Relaxed point defects in OsAlGa (Fdd2)

Each is one defect in a periodic cell, named by the atoms that it adds and removes. Nearby atoms may have rearranged, and its site needn't be the most stable one. Unless it was free, the lattice is the bulk crystal's, which may come from another functional.

One interstitial H atom (Al20Ga20HOs20, charge -1), loosely relaxed in r2SCAN:
61
Lattice="-2.3434 4.3937 8.1116 -2.3434 4.3937 -8.1116 -9.3734 -4.3937 4.0558" pbc="T T T"
Ga -5.888 2.188 -4.745
Os -4.681 4.396 -4.053
Al -8.198 2.207 -3.409
Al -3.517 2.183 -3.424
Ga -9.366 0.016 -2.705
Ga -7.025 4.405 -2.707
Ga -2.346 4.401 -2.739
Os -10.52 2.231 -2.028
Os -5.842 2.216 -2.032
Al -11.719 0.021 -1.421
Al -7.013 0.014 -1.384
Al -4.687 4.415 -1.368
Ga -8.185 2.211 -0.698
Ga -3.505 2.21 -0.709
Ga -5.858 6.622 -0.643
Os -9.372 0.016 -0.014
Os -4.672 0.023 0.004
Os -7.03 4.393 0.028
Os -2.359 4.408 0.02
Al -10.534 2.207 0.637
Al -5.837 2.216 0.64
Ga -7.004 0.034 1.345
Ga -2.32 0.013 1.317
Ga -9.362 4.403 1.354
Ga -4.692 4.405 1.377
Os -10.55 -2.156 2.021
Os -5.856 -2.183 2.039
Os -12.857 2.2 2.034
Os -8.192 2.209 2.039
Os -3.497 2.207 2.028
Os -6.031 6.575 2.063
H -4.358 6.91 2.089
Al -9.363 0.009 2.664
Al -4.66 0.011 2.67
Al -11.697 4.412 2.683
Al -7.021 4.382 2.718
Ga -8.192 -2.172 3.354
Ga -10.507 2.196 3.352
Ga -5.834 2.193 3.383
Os -9.316 -4.325 4.028
Os -7.03 0.013 4.068
Os -4.637 4.349 4.094
Os -9.373 4.389 4.073
Al -12.813 2.249 4.604
Al -10.541 -2.18 4.698
Al -8.186 2.208 4.717
Al -3.491 2.195 4.725
Ga -9.365 0.015 5.404
Ga -7.006 4.396 5.415
Os -10.533 2.211 6.103
Os -5.854 2.199 6.127
Al -11.705 -0.006 6.719
Al -7.019 0.013 6.745
Al -4.652 4.408 6.732
Ga -10.534 -2.187 7.415
Ga -8.189 2.205 7.422
Ga -12.765 2.144 7.55
Os -9.361 0.006 8.132
Al -10.485 2.224 8.786
Al -5.877 2.214 8.781
Ga -11.687 0.014 9.458

One interstitial H atom (Al38Ga38HOs38, charge +1), relaxed in r2SCAN:
115
Lattice="-7.0301 8.7874 -4.0558 -2.3434 0 -12.1674 -11.7168 -4.3937 0" pbc="T T T"
Os -9.367 8.782 -16.208
Al -12.896 6.591 -15.57
Ga -18.731 4.406 -14.861
Ga -14.059 4.394 -14.867
H -9.287 7.69 -14.836
Os -17.594 2.196 -14.193
Os -12.894 2.197 -14.18
Os -10.569 6.599 -14.17
Al -14.057 -0.002 -13.54
Al -16.397 4.391 -13.542
Al -11.719 4.385 -13.534
Al -7.026 4.386 -13.544
Ga -15.23 2.193 -12.843
Ga -10.547 2.194 -12.839
Ga -5.863 2.195 -12.834
Ga -12.903 6.594 -12.832
Ga -8.193 6.578 -12.831
Os -16.4 0 -12.154
Os -18.752 4.389 -12.151
Os -14.054 4.391 -12.153
Os -9.369 4.395 -12.153
Os -11.713 -0.002 -12.148
Os -7.028 -0.001 -12.146
Al -15.233 -2.189 -11.506
Al -10.542 -2.192 -11.514
Al -17.57 2.198 -11.515
Al -12.887 2.198 -11.514
Al -8.208 2.198 -11.512
Al -10.545 6.592 -11.501
Ga -14.059 0.003 -10.813
Ga -9.376 0.002 -10.81
Ga -4.715 0.014 -10.801
Ga -16.399 4.396 -10.812
Ga -11.717 4.394 -10.811
Ga -7.032 4.396 -10.815
Os -12.904 -2.2 -10.122
Os -8.209 -2.195 -10.122
Os -15.236 2.203 -10.128
Os -10.551 2.201 -10.123
Os -5.867 2.205 -10.12
Os -12.893 6.593 -10.124
Os -8.204 6.59 -10.123
Al -16.409 0.016 -9.495
Al -11.716 0 -9.486
Al -7.042 0.005 -9.479
Al -18.736 4.392 -9.483
Al -14.057 4.395 -9.486
Al -9.373 4.395 -9.486
Al -2.36 0.077 -9.329
Ga -10.55 -2.199 -8.782
Ga -17.575 2.198 -8.79
Ga -12.886 2.198 -8.787
Ga -8.21 2.199 -8.782
Ga -3.549 2.239 -8.773
Ga -10.551 6.587 -8.779
Os -14.053 0.003 -8.095
Os -9.37 -0.002 -8.093
Os -4.679 0.001 -8.092
Os -16.397 4.39 -8.094
Os -11.711 4.392 -8.093
Os -7.023 4.393 -8.095
Al -12.895 -2.194 -7.45
Al -8.207 -2.197 -7.455
Al -15.227 2.198 -7.469
Al -10.546 2.197 -7.457
Al -12.891 6.59 -7.457
Al -8.203 6.586 -7.469
Al -5.872 2.196 -7.449
Ga -11.713 0.001 -6.758
Ga -7.036 -0.003 -6.751
Ga -18.743 4.39 -6.766
Ga -14.054 4.395 -6.759
Ga -9.373 4.391 -6.757
Ga -4.683 4.391 -6.764
Ga -2.344 -0.002 -6.699
Os -10.553 -2.198 -6.069
Os -12.89 2.199 -6.068
Os -8.209 2.198 -6.064
Os -3.526 2.196 -6.065
Os -10.547 6.591 -6.066
Os -5.862 6.589 -6.07
Al -14.047 -0.012 -5.435
Al -9.374 -0.003 -5.427
Al -4.694 -0.002 -5.421
Al -16.39 4.389 -5.433
Al -11.713 4.394 -5.427
Al -7.023 4.384 -5.432
Ga -15.195 2.186 -4.755
Ga -8.215 6.574 -4.764
Ga -12.889 -2.204 -4.722
Ga -8.205 -2.2 -4.726
Ga -10.545 2.194 -4.727
Ga -5.864 2.187 -4.724
Ga -12.893 6.59 -4.728
Os -11.712 -0.007 -4.037
Os -7.028 -0.005 -4.035
Os -2.338 -0.006 -4.032
Os -14.053 4.392 -4.038
Os -9.363 4.396 -4.031
Os -4.659 4.363 -4.049
Al -5.762 6.527 -3.49
Al -10.542 -2.198 -3.4
Al -12.882 2.196 -3.401
Al -8.203 2.196 -3.398
Al -3.512 2.183 -3.393
Ga -14.052 -0.008 -2.701
Ga -9.373 -0.002 -2.699
Ga -4.693 -0.004 -2.695
Ga -7.03 4.393 -2.697
Os -12.889 -2.206 -2.002
Os -8.209 -2.197 -2.009
Os -5.863 2.197 -2.01
Al -7.031 0 -1.371
Al -2.352 0.001 -1.375
Ga -10.543 -2.195 -0.673
